Relaxed structures from a DFT study of one Al atom on free-standing monolayer 1H-MoTe2 with two Te vacancies, one in each face and as close as they can be

They can include metastable forms and reference structures, such as a clean host or a free molecule. Learned potentials proposed many of the starting structures, and made any amorphous part.

A slab (Mo21Te40), relaxed in r2SCAN+rVV10:
61
Lattice="15.928 3.0653 0 -10.6187 12.2614 0 0 0 18" pbc="T T F"
Te -1.705 2.9 7.225
Te 1.693 2.883 7.232
Te 5.298 3.051 7.207
Te 8.895 3.075 7.214
Te 12.572 3.097 7.232
Te -3.54 6.097 7.217
Te -0.004 6.092 7.211
Te 3.513 6.079 7.214
Te 7.071 6.131 7.209
Te 10.625 6.135 7.207
Te -5.352 9.212 7.211
Te -1.778 9.196 7.215
Te 1.787 9.219 7.217
Te 5.29 9.206 7.207
Te 8.806 9.239 7.214
Te -7.266 12.281 7.226
Te -3.58 12.272 7.217
Te 0.023 12.284 7.211
Te 3.638 12.407 7.225
Te 6.948 12.412 7.232
Mo 1.379 0.788 8.998
Mo 5.23 1.025 9
Mo 14.544 3.873 8.998
Mo -0.006 4.018 8.999
Mo 3.504 4.009 9
Mo 7.089 4.081 9
Mo 10.691 4.103 9
Mo -1.77 7.132 9
Mo 1.763 7.141 9
Mo 5.287 7.141 9
Mo 12.414 7.088 9
Mo -5.328 7.158 9
Mo 8.838 7.171 9
Mo -3.568 10.221 9
Mo 0.006 10.234 9
Mo -7.147 10.25 8.999
Mo 3.571 10.279 9
Mo 7.017 10.28 9
Mo -1.768 13.29 9
Mo 1.821 13.319 8.999
Mo 5.29 13.732 8.999
Te -1.705 2.9 10.773
Te 1.693 2.883 10.767
Te 5.298 3.05 10.792
Te 8.895 3.075 10.786
Te 12.573 3.097 10.766
Te -3.54 6.097 10.782
Te -0.004 6.092 10.788
Te 3.513 6.079 10.786
Te 7.071 6.131 10.792
Te 10.626 6.135 10.793
Te -5.353 9.212 10.789
Te -1.778 9.196 10.785
Te 1.787 9.219 10.783
Te 5.29 9.207 10.793
Te 8.805 9.239 10.787
Te -7.266 12.281 10.773
Te -3.58 12.272 10.782
Te 0.024 12.284 10.789
Te 3.638 12.408 10.773
Te 6.948 12.413 10.766

A slab (AlMo21Te40, net moment 1 μB), relaxed in r2SCAN+rVV10:
62
Lattice="15.928 3.0653 0 -10.6187 12.2614 0 0 0 18" pbc="T T F"
Te -1.718 3.019 7.112
Te 1.695 3.01 7.116
Te 5.277 3.051 7.117
Te 8.906 3.073 7.124
Te -3.549 6.138 7.111
Te 3.513 6.114 7.104
Te 7.081 6.114 7.104
Te 10.651 6.118 7.111
Te -0.017 6.157 7.107
Te -5.37 9.225 7.112
Te -1.8 9.229 7.114
Te 1.759 9.221 7.112
Te 5.293 9.178 7.085
Te 8.831 9.202 7.111
Te -3.615 12.288 7.13
Te 0.004 12.295 7.112
Te 3.565 12.313 7.106
Te 7.007 12.314 7.115
Te 12.635 3.089 7.164
Te -7.346 12.28 7.161
Mo 1.311 1.041 8.925
Mo 5.187 1.027 8.907
Mo -3.51 4.076 8.902
Mo -0.014 4.11 8.915
Mo 3.492 4.066 8.901
Mo 7.082 4.076 8.901
Mo 10.717 4.091 8.904
Mo 14.595 4.114 8.926
Mo 5.296 7.136 8.893
Mo 8.853 7.144 8.898
Mo -5.329 7.168 8.9
Mo -1.785 7.174 8.905
Mo 1.757 7.168 8.901
Mo -7.168 10.206 8.917
Mo -3.591 10.234 8.907
Mo -0.013 10.249 8.902
Mo 3.562 10.232 8.889
Mo 7.027 10.222 8.887
Mo -1.784 13.29 8.907
Mo 1.817 13.267 8.914
Mo 5.281 13.476 8.878
Te 12.619 3.094 10.649
Te -1.716 3.042 10.722
Te 1.692 3.038 10.717
Te 5.28 3.06 10.69
Te 8.898 3.078 10.684
Te -3.55 6.135 10.693
Te 3.518 6.117 10.691
Te 7.077 6.12 10.69
Te 10.644 6.127 10.692
Te -0.015 6.167 10.706
Te -5.361 9.214 10.702
Te -1.798 9.228 10.694
Te 1.771 9.228 10.686
Te 5.295 9.18 10.69
Te 8.82 9.206 10.681
Te -7.333 12.294 10.654
Te -3.613 12.286 10.686
Te 0.001 12.288 10.702
Te 3.602 12.312 10.686
Te 6.971 12.309 10.681
Al 5.295 15.152 10.915

A slab (AlMo21Te40, net moment 1 μB), relaxed in r2SCAN+rVV10:
62
Lattice="15.928 3.0653 0 -10.6187 12.2614 0 0 0 18" pbc="T T F"
Te -1.725 2.99 7.108
Te 5.295 3.019 7.113
Te 8.875 3.054 7.113
Te 12.479 3.076 7.115
Te -3.5 6.103 7.113
Te 0.04 6.085 7.114
Te 3.531 6.054 7.126
Te 7.076 6.113 7.106
Te 10.623 6.13 7.085
Te -5.265 9.173 7.108
Te -1.713 9.181 7.116
Te 1.843 9.223 7.132
Te 5.326 9.208 7.119
Te 8.86 9.204 7.106
Te -7.131 12.215 7.112
Te -3.516 12.241 7.112
Te 0.066 12.273 7.113
Te 7.081 12.33 7.117
Te 1.682 2.816 7.164
Te 3.701 12.461 7.163
Mo 1.591 0.605 8.927
Mo -0.023 4.026 8.914
Mo 3.507 3.976 8.906
Mo 14.35 3.985 8.878
Mo 7.082 4.064 8.899
Mo 10.662 4.107 8.888
Mo -5.277 7.131 8.903
Mo -1.724 7.123 8.904
Mo 1.795 7.136 8.909
Mo 5.311 7.132 8.904
Mo 8.854 7.147 8.895
Mo 12.401 7.101 8.89
Mo -7.039 10.195 8.916
Mo -3.501 10.195 8.907
Mo 0.052 10.229 8.908
Mo 7.097 10.246 8.903
Mo 3.618 10.297 8.909
Mo -5.321 13.239 8.903
Mo -1.734 13.266 8.902
Mo 1.812 13.342 8.918
Mo 5.568 13.65 8.925
Te 1.694 2.825 10.651
Te -1.745 2.959 10.684
Te 5.307 3.021 10.694
Te 8.885 3.061 10.682
Te 12.495 3.109 10.682
Te -3.5 6.089 10.688
Te 0.035 6.09 10.703
Te 3.539 6.057 10.686
Te 7.083 6.114 10.692
Te 10.625 6.127 10.692
Te -5.258 9.166 10.707
Te -1.716 9.179 10.695
Te 1.841 9.223 10.688
Te 5.332 9.201 10.692
Te 8.86 9.197 10.692
Te -7.112 12.201 10.724
Te -3.518 12.244 10.695
Te 0.053 12.272 10.704
Te 7.107 12.319 10.718
Te 3.706 12.443 10.654
Al 15.795 3.144 10.915

A slab (AlMo21Te40, net moment 1 μB), relaxed in r2SCAN+rVV10:
62
Lattice="15.928 3.0653 0 -10.6187 12.2614 0 0 0 18" pbc="T T F"
Te -1.718 3.043 7.149
Te 3.55 12.282 7.143
Te 1.721 3.04 7.153
Te 5.292 3.056 7.221
Te 8.886 3.069 7.178
Te 12.536 3.086 7.199
Te -3.539 6.137 7.17
Te -0.008 6.121 7.221
Te 3.531 6.124 7.167
Te 7.087 6.123 7.167
Te 10.654 6.119 7.218
Te -5.364 9.229 7.237
Te -1.785 9.217 7.169
Te 1.76 9.201 7.166
Te 5.304 9.205 7.219
Te 8.852 9.191 7.165
Te -7.222 12.278 7.194
Te -3.57 12.278 7.181
Te 0.039 12.295 7.24
Te 7.055 12.279 7.151
Mo 1.67 1.095 9.013
Mo -0.002 4.027 8.996
Mo 10.681 4.042 8.984
Mo -3.473 4.103 8.979
Mo 3.477 4.096 8.978
Mo 7.116 4.097 8.977
Mo 14.263 4.167 9.017
Mo -5.319 7.12 8.975
Mo 5.309 7.111 8.972
Mo -1.807 7.183 8.977
Mo 1.795 7.174 8.975
Mo 8.835 7.16 8.974
Mo -0.001 10.191 8.978
Mo 7.123 10.247 8.977
Mo -7.204 10.256 9.003
Mo -3.531 10.251 8.981
Mo 3.487 10.253 8.977
Mo 5.301 13.117 9.023
Mo -5.367 13.241 8.983
Mo -1.802 13.311 8.982
Mo 1.888 13.32 9.001
Al 5.313 15.143 10.406
Te 5.297 3.063 10.735
Te -0.007 6.14 10.741
Te 10.645 6.126 10.736
Te -5.345 9.214 10.733
Te 5.305 9.196 10.725
Te 0.022 12.281 10.733
Te -1.742 3.063 10.832
Te 1.741 3.059 10.827
Te 8.877 3.073 10.785
Te 12.511 3.091 10.801
Te -3.54 6.139 10.784
Te 3.535 6.128 10.781
Te 7.086 6.125 10.781
Te -1.783 9.214 10.787
Te 1.759 9.198 10.789
Te 8.853 9.186 10.785
Te -7.198 12.291 10.803
Te -3.569 12.276 10.786
Te 3.551 12.242 10.857
Te 7.059 12.239 10.854

A slab (AlMo21Te40, net moment 1 μB), relaxed in r2SCAN+rVV10:
62
Lattice="15.928 3.0653 0 -10.6187 12.2614 0 0 0 18" pbc="T T F"
Te 12.196 2.924 7.117
Te 8.653 2.952 7.093
Te -3.483 6.221 7.115
Te -7.107 12.189 7.138
Te 1.785 2.851 7.214
Te 5.268 3.017 7.217
Te -1.688 3.074 7.19
Te 0.075 6.109 7.239
Te 3.565 6.102 7.213
Te 7.104 6.115 7.206
Te -5.274 9.161 7.211
Te -1.702 9.19 7.197
Te 5.349 9.237 7.223
Te 8.88 9.182 7.213
Te 1.871 9.265 7.212
Te -3.592 12.188 7.189
Te -0.045 12.237 7.215
Te 7.116 12.348 7.17
Te 10.729 6.031 7.312
Te 3.725 12.511 7.271
Mo 1.777 0.704 9
Mo 10.314 3.755 9
Al 15.159 3.878 9
Mo 0.133 4.01 9
Mo 3.517 4.022 9
Mo 7.057 4.052 9
Mo -3.381 4.346 9
Mo 12.709 4.773 9
Mo -5.246 7.11 9
Mo 5.345 7.144 9
Mo 8.87 7.129 9
Mo -1.75 7.16 9
Mo 1.84 7.194 9
Mo -7.033 10.214 9
Mo -3.498 10.173 9
Mo 0.049 10.213 9
Mo 3.632 10.336 9
Mo 7.126 10.273 9
Mo -5.348 13.21 9
Mo -1.881 13.255 9
Mo 1.736 13.267 9
Mo 5.659 13.641 9
Te 10.729 6.031 10.688
Te 3.725 12.512 10.729
Te 1.785 2.851 10.786
Te 5.268 3.017 10.783
Te -1.688 3.074 10.81
Te 0.075 6.109 10.761
Te 3.565 6.102 10.787
Te 7.104 6.115 10.794
Te -5.274 9.161 10.789
Te -1.702 9.19 10.803
Te 5.349 9.237 10.777
Te 8.88 9.182 10.787
Te 1.871 9.265 10.788
Te -3.592 12.188 10.811
Te -0.045 12.237 10.785
Te 7.116 12.348 10.83
Te 12.196 2.924 10.883
Te 8.653 2.952 10.907
Te -3.483 6.221 10.885
Te -7.107 12.189 10.862

A slab (AlMo21Te40, net moment 1 μB), relaxed in r2SCAN+rVV10:
62
Lattice="15.928 3.0653 0 -10.6187 12.2614 0 0 0 18" pbc="T T F"
Te 5.301 9.19 6.848
Te 1.679 2.899 6.896
Te -1.721 2.978 6.862
Te 5.287 3.04 6.86
Te 8.897 3.067 6.871
Te 12.585 3.098 6.897
Te -3.535 6.119 6.868
Te 0.001 6.117 6.86
Te 3.513 6.078 6.867
Te 7.076 6.115 6.855
Te 10.634 6.129 6.852
Te -5.337 9.208 6.862
Te -1.769 9.205 6.868
Te 1.789 9.22 6.87
Te 8.83 9.213 6.862
Te -7.279 12.266 6.902
Te -3.579 12.268 6.878
Te 0.03 12.287 6.863
Te 3.638 12.386 6.884
Te 7.004 12.351 6.873
Mo 14.563 4.02 8.645
Mo 10.696 4.108 8.649
Mo 5.298 7.132 8.647
Mo 12.408 7.116 8.649
Mo 8.847 7.152 8.648
Mo 7.04 10.243 8.645
Mo 3.583 10.257 8.645
Mo 5.379 13.638 8.639
Mo 1.311 0.809 8.68
Mo 5.225 1.02 8.656
Mo 3.5 4.011 8.655
Mo -0.015 4.062 8.663
Mo 7.081 4.071 8.651
Mo -1.762 7.145 8.656
Mo 1.765 7.15 8.654
Mo -5.319 7.159 8.654
Mo -7.125 10.221 8.666
Mo -3.562 10.215 8.658
Mo 0.012 10.242 8.655
Mo -1.761 13.281 8.655
Mo 1.821 13.308 8.66
Te 1.681 2.923 10.435
Te -1.72 2.979 10.448
Te 5.293 3.046 10.449
Te 8.897 3.073 10.433
Te 12.594 3.109 10.4
Te -3.536 6.113 10.44
Te 3.52 6.083 10.436
Te 7.076 6.118 10.442
Te 10.63 6.132 10.446
Te -1.767 9.205 10.444
Te 1.797 9.224 10.436
Te 5.302 9.188 10.442
Te 8.822 9.212 10.437
Te -7.269 12.27 10.423
Te -3.578 12.269 10.437
Te 6.995 12.348 10.431
Te 3.657 12.382 10.406
Te 0.003 6.123 10.455
Te -5.333 9.203 10.456
Te 0.03 12.287 10.452
Al 15.906 3.081 11.152

A slab (AlMo21Te40, net moment 1 μB), relaxed in r2SCAN+rVV10:
62
Lattice="15.928 3.0653 0 -10.6187 12.2614 0 0 0 18" pbc="T T F"
Te 8.789 2.974 7.118
Te -1.72 3.309 7.117
Te -3.502 6.349 7.093
Te 5.272 3.005 7.226
Te 12.454 2.994 7.187
Te 3.549 6.029 7.212
Te 7.143 6.072 7.211
Te 0.044 6.205 7.233
Te 5.377 9.13 7.226
Te -5.276 9.209 7.208
Te 1.872 9.223 7.203
Te 8.911 9.159 7.197
Te -1.693 9.277 7.184
Te -7.174 12.172 7.158
Te -3.564 12.245 7.207
Te 7.139 12.244 7.16
Te 0.082 12.279 7.232
Te 3.763 12.315 7.205
Te 1.652 2.777 7.272
Te 10.789 6.079 7.312
Mo 1.623 0.528 9
Al 14.841 3.283 9
Mo 10.493 3.815 9
Mo 3.476 3.96 9
Mo 7.12 4.018 9
Mo 0.017 4.125 9
Mo -3.376 4.514 9
Mo 12.863 4.998 9
Mo 5.35 7.053 9
Mo 8.909 7.13 9
Mo -5.264 7.159 9
Mo 1.847 7.174 9
Mo -1.775 7.272 9
Mo -7.061 10.179 9
Mo -3.488 10.221 9
Mo 0.081 10.229 9
Mo 3.65 10.231 9
Mo 7.161 10.184 9
Mo -5.38 13.213 9
Mo 1.951 13.214 9
Mo -1.786 13.279 9
Mo 5.58 13.388 9
Te 1.652 2.777 10.728
Te 10.788 6.079 10.688
Te 5.272 3.005 10.774
Te 12.454 2.994 10.812
Te 3.549 6.029 10.788
Te 7.143 6.072 10.789
Te 0.044 6.205 10.767
Te 5.377 9.13 10.773
Te -5.276 9.209 10.792
Te 1.872 9.224 10.796
Te 8.911 9.159 10.803
Te -1.693 9.277 10.816
Te -7.174 12.172 10.842
Te -3.564 12.244 10.792
Te 7.139 12.245 10.84
Te 0.082 12.279 10.767
Te 3.763 12.315 10.795
Te 8.789 2.974 10.882
Te -1.72 3.309 10.884
Te -3.502 6.349 10.907

A slab (Mo21Te40), relaxed in r2SCAN+rVV10:
61
Lattice="15.928 3.0653 0 -10.6187 12.2614 0 0 0 18" pbc="T T F"
Te 8.709 2.992 7.113
Te 12.307 2.993 7.128
Te -1.717 3.167 7.138
Te -3.479 6.262 7.107
Te -7.085 12.15 7.139
Te 5.25 3.012 7.211
Te 0.065 6.148 7.237
Te 3.547 6.057 7.226
Te 7.106 6.114 7.214
Te -5.229 9.168 7.195
Te -1.678 9.227 7.196
Te 5.353 9.213 7.214
Te 8.904 9.167 7.207
Te 1.89 9.266 7.216
Te -3.549 12.223 7.194
Te 0.024 12.275 7.225
Te 7.183 12.285 7.151
Te 1.672 2.732 7.282
Te 10.761 6.06 7.313
Te 3.793 12.522 7.284
Mo 1.727 0.388 9
Mo 10.408 3.81 9
Mo 3.48 3.96 9
Mo 0.017 4.054 9
Mo 7.054 4.052 9
Mo -3.368 4.398 9
Mo 12.804 4.865 9
Mo -5.237 7.131 9
Mo 5.333 7.133 9
Mo 8.898 7.127 9
Mo -1.745 7.197 9
Mo 1.835 7.188 9
Mo -6.981 10.165 9
Mo -3.474 10.197 9
Mo 0.076 10.24 9
Mo 7.141 10.21 9
Mo 3.664 10.331 9
Mo -5.319 13.23 9
Mo -1.815 13.281 9
Mo 1.812 13.324 9
Mo 5.844 13.628 9
Te 1.673 2.732 10.718
Te 10.76 6.06 10.687
Te 3.793 12.522 10.715
Te 5.25 3.012 10.789
Te 0.065 6.148 10.763
Te 3.547 6.057 10.774
Te 7.106 6.114 10.786
Te -5.229 9.168 10.804
Te -1.678 9.227 10.804
Te 5.353 9.213 10.786
Te 8.904 9.167 10.792
Te 1.89 9.267 10.784
Te -3.549 12.223 10.805
Te 0.024 12.275 10.775
Te 7.183 12.285 10.849
Te 8.709 2.992 10.886
Te 12.307 2.993 10.872
Te -1.717 3.166 10.862
Te -3.479 6.262 10.893
Te -7.085 12.15 10.861
